Relaxed surfaces of Sc2P2ZrS2Tl (R-3m)

Miller indices refer to the conventional cell with roughly a = 3.8 Å, c = 82.2 Å. A slab's termination, or an adsorbate's site, needn't be the most stable one. Unless it was free, the lattice is the bulk crystal's, which may come from another functional.

A (0001) slab (8 P, 8 S, 8 Sc, 4 Tl and 4 Zr atoms), relaxed in r2SCAN with the first 22 atoms held:
32
Lattice="3.7552 0 0 0 6.5042 0 0 0 42.302" pbc="T T F"
S 0 0 12.68
S 1.878 3.252 12.68
Tl 0 2.168 15.013
Tl 1.878 5.42 15.013
S 1.878 1.084 17.345
S 0 4.336 17.345
Sc 0 0 18.76
Sc 1.878 3.252 18.76
P 0 2.168 20.304
P 1.878 5.42 20.304
Zr 1.878 1.084 21.852
Zr 0 4.336 21.852
P 0 0 23.386
P 1.878 3.252 23.386
Sc 0 2.168 24.908
Sc 1.878 5.42 24.908
P 1.878 1.084 26.429
P 0 4.336 26.429
Zr 0 0 27.964
Zr 1.878 3.252 27.964
P 0 2.168 29.511
P 1.878 5.42 29.511
Tl 0 0.069 7.898
S 0 2.169 9.845
S 1.878 5.427 9.815
Sc 1.878 1.097 11.248
Sc 0 4.319 11.263
Sc 1.878 1.068 31.069
Sc 0 4.359 31.051
S 0 0.006 32.462
S 1.878 3.242 32.486
Tl 0 2.111 34.407

A (0001) slab (4 P, 4 S, 4 Sc, 2 Tl and 2 Zr atoms), relaxed in r2SCAN with the first 10 atoms held:
16
Lattice="3.7552 0 0 -1.8776 3.2521 0 0 0 39.9703" pbc="T T F"
Zr 0 0 12.007
P 0 2.168 13.541
Sc 1.878 1.084 15.063
P 0 0 16.584
Zr 0 2.168 18.119
P 1.878 1.084 19.666
Sc 0 0 21.211
S 0 2.168 22.625
Tl 1.878 1.084 24.957
S 0 0 27.29
S 0 0 7.532
Sc 0 2.168 8.737
P 1.878 1.084 10.487
Sc 0 2.168 28.699
S 1.878 1.084 30.14
Tl 0 0 32.464
